Relaxed structures from a DFT study of CoSi2 (Fm-3m); fluorite-type structure, in shear on (001) along [110]

They can include metastable forms, forms that only their symmetry keeps from distorting, and reference structures, such as a clean host or a free molecule. Many lattices were held, and may come from another functional.

The crystal (CoSi2), relaxed in r2SCAN with its shear strain held at 1.4% and its other strains free:
{"group": "C2/m", "cell": {"a": 6.464, "b": 3.756, "c": 3.757, "beta": 124.73}, "sites": [["Co", "2a", 0, 0, 0], ["Si", "4i", 0.25, 0, 0.7469]]}

The crystal (CoSi2), relaxed in r2SCAN with its shear strain held at 3.5% and its other strains free:
{"group": "C2/m", "cell": {"a": 6.401, "b": 3.756, "c": 3.761, "beta": 123.96}, "sites": [["Co", "2a", 0, 0, 0], ["Si", "4i", 0.2499, 0, 0.7423]]}

The crystal (CoSi2), relaxed in r2SCAN with its shear strain held at 7% and its other strains free:
{"group": "C2/m", "cell": {"a": 6.294, "b": 3.755, "c": 3.776, "beta": 122.73}, "sites": [["Co", "2a", 0, 0, 0], ["Si", "4i", 0.2494, 0, 0.7342]]}

The crystal (CoSi2), relaxed in r2SCAN with its shear strain held at 10.5% and its other strains free:
{"group": "C2/m", "cell": {"a": 6.188, "b": 3.752, "c": 3.802, "beta": 121.62}, "sites": [["Co", "2a", 0, 0, 0], ["Si", "4i", 0.2485, 0, 0.7251]]}

The crystal (CoSi2), relaxed in r2SCAN with its shear strain held at 14% and its other strains free:
{"group": "C2/m", "cell": {"a": 6.09, "b": 3.739, "c": 3.849, "beta": 120.66}, "sites": [["Co", "2a", 0, 0, 0], ["Si", "4i", 0.2462, 0, 0.7147]]}

The crystal (CoSi2), relaxed in r2SCAN with its shear strain held at 17.5% and its other strains free:
{"group": "C2/m", "cell": {"a": 6.008, "b": 3.723, "c": 3.894, "beta": 119.56}, "sites": [["Co", "2a", 0, 0, 0], ["Si", "4i", 0.2441, 0, 0.7062]]}

The crystal (CoSi2), relaxed in r2SCAN with its shear strain held at 21% and its other strains free:
{"group": "C2/m", "cell": {"a": 5.925, "b": 3.723, "c": 3.908, "beta": 118.12}, "sites": [["Co", "2a", 0, 0, 0], ["Si", "4i", 0.2451, 0, 0.703]]}

The crystal (CoSi2), relaxed in r2SCAN with its shear strain held at 24.5% and its other strains free:
{"group": "C2/m", "cell": {"a": 5.855, "b": 3.721, "c": 3.919, "beta": 116.55}, "sites": [["Co", "2a", 0, 0, 0], ["Si", "4i", 0.2461, 0, 0.7001]]}

The crystal (CoSi2), relaxed in r2SCAN with its shear strain held at 28% and its other strains free:
{"group": "C2/m", "cell": {"a": 5.8, "b": 3.718, "c": 3.931, "beta": 114.92}, "sites": [["Co", "2a", 0, 0, 0], ["Si", "4i", 0.2472, 0, 0.6978]]}

The crystal (CoSi2), relaxed in r2SCAN with its shear strain held at 31.5% and its other strains free:
{"group": "C2/m", "cell": {"a": 5.759, "b": 3.712, "c": 3.946, "beta": 113.24}, "sites": [["Co", "2a", 0, 0, 0], ["Si", "4i", 0.2487, 0, 0.6961]]}

The crystal (CoSi2), relaxed in r2SCAN with its shear strain held at 35% and its other strains free:
{"group": "C2/m", "cell": {"a": 5.734, "b": 3.706, "c": 3.96, "beta": 111.49}, "sites": [["Co", "2a", 0, 0, 0], ["Si", "4i", 0.2493, 0.5, 0.3047]]}

The crystal (CoSi2), relaxed in r2SCAN with its shear strain held at 42% and its other strains free:
{"group": "C2/m", "cell": {"a": 6.466, "b": 3.708, "c": 3.535, "beta": 101.63}, "sites": [["Co", "2a", 0, 0, 0], ["Si", "4i", 0.1975, 0.5, 0.2124]]}

The crystal (CoSi2), relaxed in r2SCAN with its shear strain held at 40.25% and its other strains free:
{"group": "C2/m", "cell": {"a": 5.713, "b": 3.695, "c": 3.979, "beta": 108.8}, "sites": [["Co", "2a", 0, 0, 0], ["Si", "4i", 0.2411, 0.5, 0.3012]]}

The crystal (CoSi2), relaxed in r2SCAN with its shear strain held at 38.5% and its other strains free:
{"group": "C2/m", "cell": {"a": 5.724, "b": 3.698, "c": 3.97, "beta": 109.65}, "sites": [["Co", "2a", 0, 0, 0], ["Si", "4i", 0.244, 0.5, 0.3023]]}

The crystal (CoSi2), relaxed in r2SCAN with its shear strain held at 15.75% and its other strains free:
{"group": "C2/m", "cell": {"a": 6.052, "b": 3.725, "c": 3.884, "beta": 120.23}, "sites": [["Co", "2a", 0, 0, 0], ["Si", "4i", 0.244, 0, 0.7087]]}

The crystal (CoSi2), relaxed in r2SCAN with its shear strain held at 14.87% and its other strains free:
{"group": "C2/m", "cell": {"a": 6.072, "b": 3.731, "c": 3.868, "beta": 120.46}, "sites": [["Co", "2a", 0, 0, 0], ["Si", "4i", 0.245, 0, 0.7114]]}

The crystal (CoSi2), relaxed in PBEsol with its shear strain held at 1.4% and its other strains free:
{"group": "C2/m", "cell": {"a": 6.467, "b": 3.758, "c": 3.759, "beta": 124.73}, "sites": [["Co", "2a", 0, 0, 0], ["Si", "4i", 0.25, 0, 0.7471]]}

The crystal (CoSi2), relaxed in PBEsol with its shear strain held at 3.5% and its other strains free:
{"group": "C2/m", "cell": {"a": 6.403, "b": 3.757, "c": 3.763, "beta": 123.96}, "sites": [["Co", "2a", 0, 0, 0], ["Si", "4i", 0.2499, 0, 0.7425]]}

The crystal (CoSi2), relaxed in PBEsol with its shear strain held at 7% and its other strains free:
{"group": "C2/m", "cell": {"a": 6.295, "b": 3.757, "c": 3.776, "beta": 122.74}, "sites": [["Co", "2a", 0, 0, 0], ["Si", "4i", 0.2496, 0, 0.7348]]}

The crystal (CoSi2), relaxed in PBEsol with its shear strain held at 10.5% and its other strains free:
{"group": "C2/m", "cell": {"a": 6.185, "b": 3.757, "c": 3.802, "beta": 121.63}, "sites": [["Co", "2a", 0, 0, 0], ["Si", "4i", 0.2491, 0, 0.7264]]}

The crystal (CoSi2), relaxed in PBEsol with its shear strain held at 14% and its other strains free:
{"group": "C2/m", "cell": {"a": 6.086, "b": 3.745, "c": 3.849, "beta": 120.68}, "sites": [["Co", "2a", 0, 0, 0], ["Si", "4i", 0.2473, 0, 0.717]]}

The crystal (CoSi2), relaxed in PBEsol with its shear strain held at 17.5% and its other strains free:
{"group": "C2/m", "cell": {"a": 5.997, "b": 3.731, "c": 3.89, "beta": 119.58}, "sites": [["Co", "2a", 0, 0, 0], ["Si", "4i", 0.2461, 0, 0.7096]]}

The crystal (CoSi2), relaxed in PBEsol with its shear strain held at 21% and its other strains free:
{"group": "C2/m", "cell": {"a": 5.908, "b": 3.733, "c": 3.905, "beta": 118.16}, "sites": [["Co", "2a", 0, 0, 0], ["Si", "4i", 0.2475, 0, 0.7065]]}

The crystal (CoSi2), relaxed in PBEsol with its shear strain held at 24.5% and its other strains free:
{"group": "C2/m", "cell": {"a": 5.833, "b": 3.732, "c": 3.915, "beta": 116.61}, "sites": [["Co", "2a", 0, 0, 0], ["Si", "4i", 0.2491, 0, 0.7041]]}

The crystal (CoSi2), relaxed in PBEsol with its shear strain held at 28% and its other strains free:
{"group": "C2/m", "cell": {"a": 5.775, "b": 3.729, "c": 3.926, "beta": 114.97}, "sites": [["Co", "2a", 0, 0, 0], ["Si", "4i", 0.249, 0.5, 0.2975]]}

The crystal (CoSi2), relaxed in PBEsol with its shear strain held at 31.5% and its other strains free:
{"group": "C2/m", "cell": {"a": 5.733, "b": 3.722, "c": 3.94, "beta": 113.28}, "sites": [["Co", "2a", 0, 0, 0], ["Si", "4i", 0.2465, 0.5, 0.2981]]}

The crystal (CoSi2), relaxed in PBEsol with its shear strain held at 38.5% and its other strains free:
{"group": "C2/m", "cell": {"a": 5.644, "b": 3.721, "c": 3.976, "beta": 110.0}, "sites": [["Co", "2a", 0, 0, 0], ["Si", "4i", 0.2369, 0.5, 0.2976]]}

The crystal (CoSi2), relaxed in PBEsol with its shear strain held at 35% and its other strains free:
{"group": "C2/m", "cell": {"a": 5.687, "b": 3.723, "c": 3.956, "beta": 111.62}, "sites": [["Co", "2a", 0, 0, 0], ["Si", "4i", 0.2423, 0.5, 0.2982]]}

The crystal (CoSi2), relaxed in PBEsol with its shear strain held at 15.75% and its other strains free:
{"group": "C2/m", "cell": {"a": 6.041, "b": 3.736, "c": 3.875, "beta": 120.19}, "sites": [["Co", "2a", 0, 0, 0], ["Si", "4i", 0.2461, 0, 0.7124]]}

The crystal (CoSi2), relaxed in RPBE with its shear strain held at 1.4% and its other strains free:
{"group": "C2/m", "cell": {"a": 6.553, "b": 3.808, "c": 3.809, "beta": 124.73}, "sites": [["Co", "2a", 0, 0, 0], ["Si", "4i", 0.25, 0, 0.7469]]}

The crystal (CoSi2), relaxed in RPBE with its shear strain held at 3.5% and its other strains free:
{"group": "C2/m", "cell": {"a": 6.488, "b": 3.807, "c": 3.814, "beta": 123.97}, "sites": [["Co", "2a", 0, 0, 0], ["Si", "4i", 0.2497, 0, 0.742]]}

The crystal (CoSi2), relaxed in RPBE with its shear strain held at 7% and its other strains free:
{"group": "C2/m", "cell": {"a": 6.38, "b": 3.806, "c": 3.831, "beta": 122.78}, "sites": [["Co", "2a", 0, 0, 0], ["Si", "4i", 0.2491, 0, 0.7334]]}

The crystal (CoSi2), relaxed in RPBE with its shear strain held at 10.5% and its other strains free:
{"group": "C2/m", "cell": {"a": 6.273, "b": 3.801, "c": 3.865, "beta": 121.74}, "sites": [["Co", "2a", 0, 0, 0], ["Si", "4i", 0.2477, 0, 0.7235]]}

The crystal (CoSi2), relaxed in RPBE with its shear strain held at 14% and its other strains free:
{"group": "C2/m", "cell": {"a": 6.184, "b": 3.779, "c": 3.923, "beta": 120.83}, "sites": [["Co", "2a", 0, 0, 0], ["Si", "4i", 0.2444, 0, 0.712]]}

The crystal (CoSi2), relaxed in RPBE with its shear strain held at 17.5% and its other strains free:
{"group": "C2/m", "cell": {"a": 6.094, "b": 3.771, "c": 3.955, "beta": 119.62}, "sites": [["Co", "2a", 0, 0, 0], ["Si", "4i", 0.2438, 0, 0.7057]]}

The crystal (CoSi2), relaxed in RPBE with its shear strain held at 12.25% and its other strains free:
{"group": "C2/m", "cell": {"a": 6.227, "b": 3.791, "c": 3.893, "beta": 121.28}, "sites": [["Co", "2a", 0, 0, 0], ["Si", "4i", 0.2461, 0, 0.7177]]}

The crystal (CoSi2), relaxed in RPBE with its shear strain held at 21% and its other strains free:
{"group": "C2/m", "cell": {"a": 6.008, "b": 3.772, "c": 3.967, "beta": 118.16}, "sites": [["Co", "2a", 0, 0, 0], ["Si", "4i", 0.2448, 0, 0.7025]]}

The crystal (CoSi2), relaxed in RPBE with its shear strain held at 24.5% and its other strains free:
{"group": "C2/m", "cell": {"a": 5.937, "b": 3.769, "c": 3.979, "beta": 116.61}, "sites": [["Co", "2a", 0, 0, 0], ["Si", "4i", 0.246, 0, 0.6998]]}

The crystal (CoSi2), relaxed in RPBE with its shear strain held at 28% and its other strains free:
{"group": "C2/m", "cell": {"a": 5.881, "b": 3.767, "c": 3.992, "beta": 114.99}, "sites": [["Co", "2a", 0, 0, 0], ["Si", "4i", 0.2475, 0, 0.6978]]}

The crystal (CoSi2), relaxed in RPBE with its shear strain held at 31.5% and its other strains free:
{"group": "C2/m", "cell": {"a": 5.838, "b": 3.761, "c": 4.006, "beta": 113.3}, "sites": [["Co", "2a", 0, 0, 0], ["Si", "4i", 0.2492, 0, 0.6963]]}

The crystal (CoSi2), relaxed in RPBE with its shear strain held at 38.5% and its other strains free:
{"group": "C2/m", "cell": {"a": 5.75, "b": 3.76, "c": 4.047, "beta": 110.07}, "sites": [["Co", "2a", 0, 0, 0], ["Si", "4i", 0.2431, 0.5, 0.3044]]}

The crystal (CoSi2), relaxed in RPBE with its shear strain held at 42% and its other strains free:
{"group": "C2/m", "cell": {"a": 5.709, "b": 3.754, "c": 4.073, "beta": 108.49}, "sites": [["Co", "2a", 0, 0, 0], ["Si", "4i", 0.2365, 0.5, 0.3023]]}

The crystal (CoSi2), relaxed in RPBE with its shear strain held at 35% and its other strains free:
{"group": "C2/m", "cell": {"a": 5.794, "b": 3.761, "c": 4.025, "beta": 111.67}, "sites": [["Co", "2a", 0, 0, 0], ["Si", "4i", 0.2476, 0.5, 0.3046]]}
